Relaxed surfaces of Mn4Ni3As4 (P-43m)

Miller indices refer to the conventional cell with roughly a = 5.5 Å. A slab's termination, or an adsorbate's site, needn't be the most stable one. Unless it was free, the lattice is the bulk crystal's, which may come from another functional.

A (100) slab (16 As, 16 Mn and 12 Ni atoms, net moment 66 μB), relaxed in r2SCAN:
44
Lattice="7.8152 0 0 0 7.8152 0 0 0 25.3324" pbc="T T F"
Ni 3.908 0 7.497
Mn 1.905 3.908 8.397
Mn 5.91 3.908 8.397
Mn 1.641 0 8.474
Mn 6.174 0 8.474
As 0 2.013 8.535
As 3.908 2.019 8.498
As 0 5.802 8.535
As 3.908 5.797 8.498
Ni 1.969 1.975 9.923
Ni 5.846 1.975 9.923
Ni 1.969 5.84 9.923
Ni 5.846 5.84 9.923
As 2.038 0 11.239
As 5.777 0 11.239
As 1.875 3.908 11.278
As 5.94 3.908 11.278
Mn 0 1.694 11.439
Mn 3.908 2.219 11.431
Mn 3.908 5.596 11.431
Mn 0 6.121 11.439
Ni 3.908 0 12.65
Ni 0 3.908 12.682
Mn 1.694 0 13.894
Mn 6.121 0 13.894
Mn 2.219 3.908 13.901
Mn 5.596 3.908 13.901
As 3.908 1.875 14.055
As 0 2.038 14.093
As 0 5.777 14.093
As 3.908 5.94 14.055
Ni 1.975 1.969 15.409
Ni 5.84 1.969 15.409
Ni 1.975 5.846 15.409
Ni 5.84 5.846 15.409
As 2.013 0 16.797
As 5.802 0 16.797
As 2.019 3.908 16.835
As 5.797 3.908 16.835
Mn 0 1.641 16.859
Mn 3.908 1.905 16.935
Mn 3.908 5.91 16.935
Mn 0 6.174 16.859
Ni 0 3.908 17.836

A (100) slab (8 As, 8 Mn and 6 Ni atoms, net moment 32.6 μB), relaxed in r2SCAN with the first 11 atoms held:
22
Lattice="5.5262 0 0 0 5.5262 0 0 0 24.1352" pbc="T T F"
Ni 2.763 0 9.903
Ni 0 2.763 9.903
As 1.434 1.434 11.232
As 4.092 4.092 11.232
Mn 4.329 1.197 11.469
Mn 1.197 4.329 11.469
Ni 2.763 2.763 12.666
Mn 1.197 1.197 13.863
Mn 4.329 4.329 13.863
As 4.092 1.434 14.1
As 1.434 4.092 14.1
Ni 2.763 2.763 7.376
Mn 1.188 1.188 8.417
Mn 4.338 4.338 8.417
As 4.136 1.39 8.494
As 1.39 4.136 8.494
Ni 2.763 0 15.405
Ni 0 2.763 15.405
As 1.338 1.338 16.807
As 4.188 4.188 16.807
Mn 4.025 1.501 16.912
Mn 1.501 4.025 16.912

A (210) slab (20 As, 20 Mn and 15 Ni atoms, net moment 80.9 μB), relaxed in r2SCAN with the first 22 atoms held:
55
Lattice="5.5262 0 0 0 12.357 0 0 0 27.3373" pbc="T T F"
Ni 2.763 3.707 11.547
As 4.092 5.584 12.095
Mn 4.329 11.492 12.083
As 1.434 11.81 12.189
Mn 1.197 5.478 12.412
Ni 0 1.236 12.783
Ni 2.763 7.414 12.783
Mn 1.197 9.35 13.154
As 1.434 3.019 13.377
Mn 4.329 3.337 13.483
As 4.092 9.244 13.472
Ni 2.763 11.121 14.019
As 4.092 0.641 14.566
Mn 4.329 6.549 14.554
As 1.434 6.867 14.66
Mn 1.197 0.535 14.884
Ni 2.763 2.471 15.254
Ni 0 8.65 15.254
Mn 1.197 4.407 15.625
As 1.434 10.433 15.849
As 4.092 4.301 15.943
Mn 4.329 10.751 15.955
As 1.527 9.197 7.244
Mn 4.535 8.905 7.374
Ni 0.212 11.007 7.95
As 1.503 0.526 8.398
Mn 1.358 6.776 8.362
As 4.154 6.676 8.473
Mn 4.467 0.704 8.663
Ni 2.832 8.59 9.137
Mn 4.081 4.322 9.569
As 4.122 10.528 9.565
As 1.369 4.365 9.702
Mn 1.276 10.369 9.991
Ni 2.785 12.341 10.334
Ni 0.003 6.186 10.354
Mn 1.172 1.928 10.564
As 1.461 7.939 10.931
As 4.099 1.872 10.962
Mn 4.374 8.283 11.022
Ni 2.759 6.158 16.517
Mn 4.382 1.516 17.021
As 1.4 1.866 17.151
As 4.117 8.032 17.151
Mn 1.243 7.952 17.281
Ni 2.803 9.912 17.629
Ni 0.003 3.705 17.731
Ni 2.791 3.732 17.773
Mn 1.18 11.801 18.133
As 1.394 5.599 18.465
Mn 4.283 5.756 18.487
As 4.052 11.699 18.492
Ni 2.843 1.323 18.885
As 4.165 3.09 19.683
Mn 1.341 3.208 19.757

A (111) slab (16 As, 16 Mn and 12 Ni atoms, net moment 66.5 μB), relaxed in r2SCAN with the first 18 atoms held:
44
Lattice="7.8152 0 0 3.9076 6.7682 0 0 0 26.6166" pbc="T T F"
Ni 3.908 0 11.022
Ni 1.954 3.384 11.022
Ni 5.861 3.384 11.022
As 7.815 4.512 11.728
As 2.028 1.171 11.85
As 5.787 1.171 11.85
As 3.908 4.426 11.85
Mn 0 0 13.095
Mn 6.122 3.535 13.521
Mn 9.508 3.535 13.521
Mn 7.815 6.467 13.521
Ni 1.954 1.128 14.212
Ni 5.861 1.128 14.212
Ni 3.908 4.512 14.212
As 3.908 2.256 14.919
As 7.815 2.17 15.04
As 5.787 5.683 15.04
As 9.844 5.683 15.04
Mn 2.271 1.311 7.408
Mn 5.544 1.311 7.408
Mn 3.908 4.145 7.408
Ni 7.815 2.263 7.902
Ni 5.868 5.637 7.902
Ni 9.763 5.637 7.902
As 0 0 8.032
As 6.006 3.467 8.653
As 9.625 3.467 8.653
As 7.815 6.602 8.653
Mn 3.908 2.256 9.908
Mn 7.815 1.904 10.344
Mn 5.556 5.816 10.344
Mn 10.074 5.816 10.344
Mn 7.815 4.512 16.322
Mn 2.211 1.277 16.705
Mn 5.604 1.277 16.705
Mn 3.908 4.215 16.705
Ni 7.815 2.235 17.404
Ni 5.843 5.651 17.404
Ni 9.787 5.651 17.404
As 0 0 17.963
As 5.95 3.435 18.191
As 9.68 3.435 18.191
As 7.815 6.666 18.191
Mn 3.908 2.256 18.984

A (221) slab (24 As, 24 Mn and 18 Ni atoms, net moment 98.6 μB), relaxed in r2SCAN with the first 26 atoms held:
66
Lattice="7.8152 0 0 3.9076 11.7229 0 0 0 25.3236" pbc="T T F"
As 7.815 7.139 10.675
Mn 1.693 1.476 10.824
Mn 6.122 1.476 10.824
As 3.908 7.09 10.815
Ni 3.908 2.605 11.223
Mn 3.908 9.682 11.377
As 2.028 3.957 11.701
As 5.787 3.957 11.701
Mn 7.815 9.508 11.868
Ni 5.861 11.072 12.144
Ni 9.769 11.072 12.144
As 3.908 0.626 12.517
As 7.815 0.577 12.657
Mn 6.122 6.686 12.666
Mn 9.508 6.686 12.666
Ni 3.908 7.815 13.065
Mn 7.815 3.169 13.219
As 5.787 9.167 13.543
As 9.844 9.167 13.543
Mn 3.908 2.996 13.71
Ni 1.954 4.559 13.986
Ni 5.861 4.559 13.986
As 3.908 5.837 14.359
Mn 2.214 0.174 14.508
Mn 5.601 0.174 14.508
As 7.815 5.787 14.499
As 2.2 5.851 7.773
As 5.615 5.851 7.773
Mn 7.815 11.062 7.997
Mn 1.719 3.5 8.134
Mn 6.097 3.5 8.134
Mn 3.908 10.944 8.392
Ni 2.005 0.774 8.51
Ni 5.81 0.774 8.51
As 7.815 1.82 8.618
Ni 7.815 5.684 8.609
As 3.908 2.076 8.799
Mn 5.663 8.025 9.002
Mn 9.967 8.025 9.002
Ni 7.815 9.104 9.423
Mn 3.908 4.613 9.54
As 5.96 10.492 9.808
As 9.67 10.492 9.808
Ni 5.906 5.814 10.224
Ni 9.725 5.814 10.224
Mn 7.815 3.938 10.272
Ni 7.815 1.297 14.835
Mn 7.815 8.373 15.101
As 1.853 2.65 15.321
As 5.962 2.65 15.321
Mn 3.908 8.173 15.635
Ni 5.839 9.804 15.827
Ni 9.791 9.804 15.827
As 3.908 11.099 16.224
As 7.815 11.012 16.276
Mn 2.336 5.455 16.416
Mn 5.48 5.455 16.416
Mn 3.908 1.799 16.754
Ni 7.815 6.395 16.763
As 6.016 7.847 17.034
As 9.614 7.847 17.034
Mn 7.815 1.745 17.242
Ni 1.913 3.268 17.515
Ni 5.902 3.268 17.515
As 7.815 4.384 17.972
As 3.908 4.077 18.146

A (110) slab (12 As, 12 Mn and 9 Ni atoms, net moment 48.5 μB), relaxed in r2SCAN with the first 11 atoms held:
33
Lattice="5.5262 0 0 0 7.8152 0 0 0 24.3097" pbc="T T F"
Mn 1.197 3.908 11.048
As 4.092 0 11.234
Ni 2.763 1.954 11.308
Ni 2.763 5.861 11.308
As 4.092 3.908 11.383
Mn 1.197 0 11.569
Mn 4.329 1.693 13.262
As 1.434 2.028 13.262
Ni 0 3.908 13.262
As 1.434 5.787 13.262
Mn 4.329 6.122 13.262
Mn 1.336 0 7.324
As 4.171 0 7.347
As 4.105 3.908 7.283
Ni 2.861 1.947 7.518
Ni 2.861 5.868 7.518
Mn 1.193 3.908 7.68
As 1.448 1.871 9.343
As 1.448 5.944 9.343
Ni 5.515 0 9.381
Mn 4.379 2.25 9.362
Mn 4.379 5.566 9.362
Mn 1.215 0 14.913
As 4.074 3.908 15.113
Ni 2.753 1.958 15.191
Ni 2.753 5.857 15.191
As 4.072 0 15.352
Mn 1.155 3.908 15.585
Mn 4.395 2.148 17.031
Mn 4.395 5.667 17.031
Ni 0.129 0 17.06
As 1.453 1.897 17.189
As 1.453 5.919 17.189

A (211) slab (20 As, 20 Mn and 15 Ni atoms, net moment 82.4 μB), relaxed in r2SCAN with the first 18 atoms held:
55
Lattice="7.8152 0 0 0 9.5717 0 0 0 25.5603" pbc="T T F"
Mn 1.693 5.69 10.675
Mn 6.122 5.69 10.675
Mn 3.908 8.88 11.351
As 3.908 4.019 11.566
As 0 3.897 11.652
Ni 3.908 6.381 11.652
Mn 0 8.455 11.652
Ni 1.954 0 12.78
Ni 5.861 0 12.78
As 2.028 7.209 12.823
As 5.787 7.209 12.823
Mn 2.214 2.499 12.931
Mn 5.601 2.499 12.931
Mn 0 5.69 13.607
As 0 0.828 13.822
As 3.908 0.706 13.908
Ni 0 3.191 13.908
Mn 3.908 5.264 13.908
Mn 0 4.91 7.564
As 2.066 3.846 8.26
As 5.749 3.846 8.26
Ni 1.961 6.199 8.326
Ni 5.854 6.199 8.326
As 0 7.348 8.59
Mn 2.256 8.696 8.702
Mn 5.559 8.696 8.702
Mn 3.908 2.346 9.231
Mn 0 2.463 9.198
As 3.908 6.901 9.325
Ni 0 9.495 9.435
As 1.886 0.85 10.507
As 5.929 0.85 10.507
Ni 1.97 3.195 10.564
Ni 5.845 3.195 10.564
Ni 1.961 6.372 15.01
Ni 5.855 6.372 15.01
As 1.862 3.996 15.097
As 5.953 3.996 15.097
Mn 1.725 8.905 15.182
Mn 6.09 8.905 15.182
Mn 3.908 2.503 15.928
As 0 7.096 16.089
As 3.908 7.201 16.119
Mn 0 2.032 16.165
Ni 3.908 9.565 16.182
As 2.029 0.819 17.31
As 5.786 0.819 17.31
Ni 1.894 3.164 17.315
Ni 5.921 3.164 17.315
Mn 2.3 5.609 17.379
Mn 5.515 5.609 17.379
Mn 0 8.994 17.784
Ni 0 6.338 18.172
As 3.908 3.868 18.281
As 0 4.086 18.286

A (310) slab (24 As, 24 Mn and 18 Ni atoms, net moment 97.2 μB), relaxed in r2SCAN with the first 27 atoms held:
66
Lattice="5.5262 0 0 0 17.4754 0 0 0 26.6294" pbc="T T F"
Mn 1.197 6.233 11.276
As 4.092 14.887 11.442
Ni 0 10.485 11.509
As 4.092 6.083 11.575
Mn 1.197 14.738 11.742
Mn 4.329 3.262 12.266
As 1.434 12.166 12.349
As 1.434 3.562 12.416
Ni 2.763 7.864 12.383
Ni 2.763 16.602 12.383
Mn 4.329 12.466 12.499
Mn 1.197 0.99 13.023
As 4.092 9.645 13.19
As 4.092 0.84 13.323
Ni 0 5.243 13.256
Mn 1.197 9.495 13.49
Mn 4.329 15.495 14.014
Ni 2.763 2.621 14.13
As 1.434 6.924 14.097
Ni 2.763 11.359 14.13
Mn 4.329 7.223 14.247
As 1.434 15.794 14.163
Mn 1.197 13.223 14.771
As 4.092 4.402 14.937
Ni 0 0 15.004
As 4.092 13.073 15.071
Mn 1.197 4.252 15.237
Mn 1.345 16.509 7.821
As 4.146 16.598 7.912
Mn 4.236 13.89 8.669
As 1.391 13.979 8.746
Ni 2.833 0.782 8.949
Ni 2.827 9.717 9.157
As 4.04 2.693 9.615
Mn 1.208 11.521 9.615
As 4.163 11.427 9.703
Ni 0.002 15.744 9.761
Ni 2.756 15.743 9.767
Mn 1.167 2.551 9.949
As 1.384 0.024 10.598
Mn 4.374 8.474 10.625
As 1.411 8.746 10.599
Ni 2.764 13.146 10.606
Ni 2.792 4.336 10.726
Mn 4.369 0.333 10.765
Mn 4.389 10.278 15.748
Ni 2.784 6.158 15.849
Ni 2.759 14.842 15.849
As 1.331 1.739 15.871
As 1.466 10.601 15.894
Mn 3.95 1.592 16.034
Mn 1.287 8.066 16.461
Ni 0.025 12.27 16.715
As 4.17 16.554 16.776
Mn 1.448 16.683 16.838
As 4.13 7.845 16.867
Mn 4.496 5.202 17.361
Ni 2.846 9.71 17.565
As 1.38 14.025 17.63
As 1.5 5.332 17.656
Mn 4.16 14.061 17.726
Ni 0.229 7.141 18.388
As 4.165 11.53 18.497
Mn 1.394 11.421 18.594
As 1.543 8.833 19.346
Mn 4.563 9.163 19.254

A (411) slab (32 As, 32 Mn and 24 Ni atoms, net moment 129 μB), relaxed in r2SCAN with the first 38 atoms held:
88
Lattice="7.8152 0 0 0 16.5786 0 0 0 26.0649" pbc="T T F"
Mn 3.908 0.153 11.048
Ni 1.954 4.605 11.135
Ni 5.861 4.605 11.135
As 0 8.662 11.11
As 3.908 8.802 11.06
Ni 3.908 11.052 11.786
As 1.879 15.215 11.835
As 5.936 15.215 11.835
Mn 2.214 6.969 11.96
Mn 5.601 6.969 11.96
Mn 3.908 13.539 12.176
Ni 1.954 0.921 12.437
Ni 5.861 0.921 12.437
As 3.908 4.978 12.412
As 0 5.118 12.363
Mn 0 13.048 12.35
Ni 0 7.368 13.088
As 2.028 11.53 13.138
As 5.787 11.53 13.138
Mn 1.693 3.285 13.262
Mn 6.122 3.285 13.262
Mn 0 9.855 13.479
As 0 1.294 13.715
As 3.908 1.434 13.665
Mn 3.908 9.364 13.653
Ni 1.954 13.816 13.74
Ni 5.861 13.816 13.74
Ni 3.908 3.684 14.391
As 1.879 7.846 14.44
As 5.936 7.846 14.44
Mn 2.214 16.18 14.565
Mn 5.601 16.18 14.565
Mn 3.908 6.171 14.781
Mn 0 5.68 14.955
Ni 1.954 10.131 15.042
Ni 5.861 10.131 15.042
As 3.908 14.188 15.017
As 0 14.329 14.968
As 2.115 9.482 7.766
As 5.7 9.482 7.766
Mn 0 7.39 8.465
Mn 3.908 7.726 8.45
Mn 0 10.148 8.648
Ni 1.97 11.705 8.622
Ni 5.845 11.705 8.622
As 3.908 16.039 8.605
As 1.991 5.975 9.188
As 5.824 5.975 9.188
Ni 3.908 1.726 9.259
As 0 12.689 9.39
Mn 2.314 14.265 9.413
Mn 5.502 14.265 9.413
Mn 0 4.091 9.715
Mn 3.908 4.237 9.67
As 3.908 12.254 9.721
Ni 1.915 8.303 9.843
Ni 5.9 8.303 9.843
As 1.977 2.319 10.416
As 5.838 2.319 10.416
Ni 0 14.682 10.546
Mn 1.722 10.651 10.744
Mn 6.093 10.651 10.744
Mn 0 0.657 10.889
Ni 0 16.562 15.703
As 2.088 4.109 15.777
As 5.728 4.109 15.777
Mn 1.659 12.488 15.816
Mn 6.156 12.488 15.816
Mn 0 2.472 16.02
Mn 3.908 1.905 16.217
Ni 1.961 6.405 16.302
Ni 5.854 6.405 16.302
As 0 10.601 16.349
As 3.908 10.646 16.391
Ni 3.908 12.909 16.832
As 1.899 0.434 17.033
As 5.916 0.434 17.033
Mn 2.312 8.715 17.081
Mn 5.503 8.715 17.081
Mn 3.908 15.54 17.167
Ni 1.867 2.678 17.576
Ni 5.949 2.678 17.576
As 0 6.92 17.617
As 3.908 6.69 17.703
Ni 0 9.11 17.995
Mn 1.602 5.046 18.307
Mn 6.213 5.046 18.307
As 0 3.185 18.882

A (321) slab (28 As, 28 Mn and 21 Ni atoms, net moment 114.4 μB), relaxed in r2SCAN with the first 28 atoms held:
77
Lattice="9.5717 0 0 3.1906 11.938 0 0 0 24.6186" pbc="T T F"
Mn 2.074 2.558 10.832
As 7.088 2.558 10.832
Ni 6.381 8.527 10.832
As 4.019 8.592 10.889
Mn 8.88 8.755 11.029
Mn 2.499 6.452 11.275
As 7.209 6.412 11.486
As 0.828 0.345 11.599
Ni 3.191 0.426 11.571
Ni 9.572 6.395 11.571
Mn 5.69 0.142 11.669
Ni 3.191 4.264 12.309
As 7.088 10.233 12.309
Mn 11.645 10.233 12.309
As 10.4 4.329 12.366
Mn 5.69 4.491 12.506
Mn 8.88 2.189 12.752
As 4.019 2.148 12.963
Ni 6.381 2.132 13.048
Ni 3.191 8.101 13.048
Mn 5.69 7.816 13.146
As 10.4 8.02 13.076
Ni 0 0 13.786
As 7.209 0.065 13.843
As 3.897 5.969 13.786
Mn 8.455 5.969 13.786
Mn 2.499 0.228 13.983
Mn 8.88 9.863 14.229
As 6.719 0.931 7.022
As 3.896 10.462 7.695
As 7.112 5.063 7.898
Mn 8.454 11.039 7.93
Mn 1.74 0.764 7.959
Ni 9.422 5.122 7.976
Ni 11.42 11.507 8.094
As 0.854 3.085 8.239
Mn 5.788 2.98 8.335
Mn 2.327 5.245 8.412
As 7.252 8.915 8.631
Ni 3.14 2.901 8.705
Ni 9.582 8.988 8.707
Mn 2.492 8.649 8.79
Mn 5.818 6.853 9.075
As 10.211 6.852 9.278
Ni 6.418 0.809 9.38
As 4.021 0.888 9.37
Mn 8.966 1.345 9.583
Mn 5.73 10.641 9.766
Ni 3.246 10.731 10.035
As 10.43 10.657 10.046
As 4.066 4.602 10.06
Ni 6.387 4.676 10.142
Mn 8.874 4.391 10.191
Ni 9.604 3.856 14.462
As 3.997 9.797 14.499
Mn 2.537 3.585 14.619
As 7.258 3.711 14.574
Ni 6.363 9.808 14.572
As 0.774 1.755 15.142
Mn 5.158 1.744 15.226
As 7.111 7.646 15.287
Ni 9.464 7.612 15.281
Mn 2.328 7.859 15.41
Mn 5.698 5.51 15.634
Ni 3.125 5.519 15.911
As 10.343 5.519 16.024
Mn 11.864 11.075 15.988
As 7.233 11.454 16.04
Ni 9.531 11.629 16.04
As 10.159 9.398 16.579
Ni 6.453 3.169 16.678
Mn 4.931 10.809 16.728
Mn 8.965 3.417 16.8
As 4.158 3.655 16.872
Mn 2.69 1.553 16.954
Ni 0.262 0.896 17.161
As 7.563 1.272 17.409

A (110) slab (24 As, 24 Mn and 18 Ni atoms, net moment 96.8 μB), relaxed in r2SCAN:
66
Lattice="5.5262 0 0 0 15.6305 0 0 0 26.0029" pbc="T T F"
As 1.483 1.916 7.139
As 1.48 13.685 7.142
Ni 0.182 15.618 7.284
Mn 4.478 2.179 7.373
Mn 4.47 13.432 7.378
Mn 1.203 3.832 8.889
As 4.022 7.82 8.93
Mn 1.193 11.789 8.905
As 4.097 15.622 8.969
Ni 2.776 1.946 9.148
As 4.087 3.967 9.133
As 4.079 11.656 9.149
Ni 2.761 5.869 9.185
Ni 2.747 9.757 9.195
Ni 2.767 13.675 9.156
Mn 1.109 7.815 9.386
Mn 1.232 15.629 9.431
Mn 4.331 1.698 11.035
As 1.396 5.759 11.009
Mn 4.337 6.189 11.026
Mn 4.315 9.449 11.041
As 1.382 9.867 11.025
As 1.425 2.043 11.079
Ni 5.484 3.912 11.068
Ni 5.478 11.718 11.083
As 1.412 13.59 11.092
Mn 4.31 13.926 11.051
Mn 1.178 0.004 12.737
Mn 1.147 7.811 12.701
As 4.069 3.92 12.941
As 4.037 11.712 12.926
Ni 2.773 1.954 13.001
Ni 2.735 5.864 12.968
Ni 2.698 9.769 13.001
Ni 2.735 13.674 13.035
As 4.037 7.826 13.077
As 4.069 15.619 13.062
Mn 1.178 3.904 13.265
Mn 1.147 11.728 13.302
As 1.425 1.865 14.924
As 1.412 5.948 14.911
Ni 5.478 7.82 14.92
Ni 5.484 15.626 14.935
Mn 4.331 2.21 14.967
Mn 4.31 5.612 14.952
As 1.382 9.671 14.978
Mn 4.315 10.089 14.962
Mn 4.337 13.349 14.976
As 1.396 13.779 14.994
Mn 1.232 3.909 16.572
Mn 1.109 11.723 16.617
Ni 2.767 5.863 16.847
Ni 2.747 9.781 16.808
Ni 2.761 13.669 16.818
Ni 2.776 1.962 16.855
As 4.079 7.882 16.854
As 4.087 15.571 16.87
As 4.097 3.916 17.034
Mn 1.203 0.076 17.114
Mn 1.193 7.749 17.098
As 4.022 11.719 17.073
Mn 4.478 1.728 18.63
Mn 4.47 6.106 18.624
Ni 0.182 3.921 18.718
As 1.483 1.992 18.864
As 1.48 5.853 18.861
